Orthorhombic Sn2MoWO8 from first principles

Sn2MoWO8 was built from SnMoO4 (I41md; itself a constructed crystal) by making a 1 + 1 superlattice of Mo and W (001) planes.

How was it computed?
Structure relaxed by r2SCAN in the program VASP. Also run on that structure: the hybrid HSE06 (VASP). Relaxed separately: PBEsol (VASP) and the machine-learned potential CHGNet 0.3.0.

Computing times, on virtual CPUs of a shared Intel Xeon server
Method | k-points | One run
r2SCAN (VASP) | 6×6×6 | 4.9 min on 8 CPUs
PBEsol (VASP) | 6×6×6 | 2.4 min on 6 CPUs
revTPSS (VASP) | 6×6×6 | 6.9 min on 4 CPUs
HSE06 (VASP) | 4×4×4 | 77 min on 16 CPUs
CHGNet 0.3.0 | n/a | under 1 s on 1 CPU
One run is the wall time to compute the 12-atom cell from scratch, at fixed geometry with those k-points, plus any analysis of its bands, orbitals and charges, which differs between methods.

Spin-orbit coupling is left out of the properties listed below, though the crystal holds W. Optical values are for the mean permittivity over polarisations, from direct transitions, broadened by 0.1 eV or more, and lack excitons, local fields and phonons. They have a k-mesh of their own (8×8×8), which can leave them a few per cent off. The onset of absorption is not the band gap. In tests on known crystals, it was typically 23% too low in PBEsol and 8% too low in r2SCAN. Where d or f shells are partly filled, semilocal DFT can put their empty levels several eV too low, or make an insulator a metal, and the spectrum is then far off. Free electrons have Gaussian fillings of 0.2 eV here, and an assumed damping of 0.1 eV. In tests on transparent crystals, the index at 589 nm was typically 11% too high in PBEsol and 6% too high in r2SCAN. In tests on known metals, the reflectance of orange or red light was typically 5 points off, but up to 30 in coloured ones such as copper and gold. In tests on known crystals, the index and extinction at 193 nm were typically 0.1 off, and at times 0.6. A method whose gap is too narrow can find absorption in a crystal that is really transparent at that wavelength. The spins were started parallel, and another order may lie lower.

Where are the atoms?
Orthorhombic, Imm2 (No. 44), with a = 6.629 Å, b = 6.685 Å, c = 6.457 Å
O 4d (0, 0.190, 0.007), 4c (0.305, 0, 0.747), 4d (0, 0.190, 0.491), 4c (0.297, 0, 0.252)
W 2a (0, 0, 0.255)
Mo 2b (0, 1/2, 0.497)
Sn 2a (0, 0, 0.751), 2b (0, 1/2, 0.002)

What does the calculation predict?
Band gap (eV): r2SCAN gives 0.05, HSE06 gives 0.82, PBEsol gives 0.00
Formation energy (eV/atom): r2SCAN gives −1.948
Spin moment per atom (μB): r2SCAN gives 0.33, HSE06 gives 0.33, PBEsol gives 0.23
Volume per atom (Å³): r2SCAN gives 11.92, CHGNet 0.3.0 gives 12.62
Onset of strong absorption (10 per μm), in eV: r2SCAN gives 1.09
Reflectance at 589 nm (%): r2SCAN gives 10.4
Refractive index at 589 nm: r2SCAN gives 1.94
Extinction coefficient at 193 nm: r2SCAN gives 0.87
Bulk modulus (GPa): CHGNet 0.3.0 gives 147

The r2SCAN gap is so narrow that the bands may be crossed or inverted.

What is known of its stability?
At 0 K, CHGNet 0.3.0 finds no imaginary vibration at the zone centre.